Relaxed point defects in NbCoGe (Pnma)

Each is one defect in a periodic cell, named by the atoms that it adds and removes. Nearby atoms may have rearranged, and its site needn't be the most stable one. Unless it was free, the lattice is the bulk crystal's, which may come from another functional.

One Nb vacancy (Co24Ge24Nb23, net moment 0.5 μB), relaxed in r2SCAN:
71
Lattice="6.3218 7.4723 0.0022 12.6436 3.7383 7.1048 12.6436 3.734 -7.1025" pbc="T T T"
Co 14.96 6.578 -6.666
Ge 17.381 10.373 -6.24
Nb 15.919 8.416 -4.889
Nb 22.247 12.146 -4.887
Ge 14.022 6.453 -4.481
Ge 20.326 10.374 -4.474
Co 18.08 6.535 -4.011
Co 11.743 6.603 -3.992
Co 18.054 10.21 -3.985
Co 13.545 8.366 -3.126
Co 19.848 8.443 -3.12
Co 13.571 4.675 -3.048
Ge 11.205 4.676 -2.778
Ge 11.199 8.419 -2.715
Ge 17.499 8.388 -2.712
Ge 23.808 12.154 -2.719
Nb 15.646 6.532 -2.265
Nb 21.971 10.265 -2.276
Nb 9.375 2.802 -2.232
Nb 9.366 6.562 -2.205
Nb 25.181 10.321 -1.354
Nb 6.208 2.809 -1.332
Nb 12.534 6.521 -1.332
Nb 18.847 6.542 -1.32
Nb 18.84 10.297 -1.318
Ge 8.034 4.646 -0.836
Ge 14.369 4.659 -0.807
Ge 14.344 8.402 -0.836
Ge 20.664 8.414 -0.828
Ge 27.01 12.167 -0.831
Co 10.382 4.661 -0.48
Co 10.341 8.416 -0.452
Co 16.68 8.41 -0.445
Co 22.995 8.417 -0.447
Co 23.022 12.117 -0.432
Co 8.633 6.485 0.438
Co 8.604 2.79 0.457
Co 14.917 6.541 0.454
Co 21.284 6.549 0.457
Co 21.286 10.265 0.462
Ge 4.633 2.814 0.815
Ge 10.959 6.536 0.814
Ge 17.251 6.536 0.823
Ge 17.254 10.286 0.842
Ge 23.713 10.179 0.856
Nb 6.44 4.664 1.316
Nb 12.768 4.658 1.325
Nb 12.772 8.4 1.323
Nb 19.084 8.402 1.322
Nb 25.406 12.155 1.31
Nb 9.578 4.725 2.238
Nb 15.918 8.412 2.23
Nb 22.235 8.41 2.213
Nb 22.269 12.103 2.22
Ge 7.78 2.813 2.732
Ge 14.114 6.519 2.729
Ge 20.424 6.534 2.729
Ge 20.425 10.274 2.739
Co 11.761 6.557 3.097
Co 18.086 6.55 3.097
Co 18.083 10.278 3.113
Co 13.514 8.397 3.997
Co 19.828 8.406 4.001
Co 13.534 4.669 4.057
Ge 11.187 4.687 4.388
Ge 17.477 8.397 4.384
Nb 9.369 2.82 4.871
Nb 15.669 6.493 4.897
Nb 18.861 10.25 5.749
Ge 14.269 4.67 6.447
Co 16.704 8.456 6.667
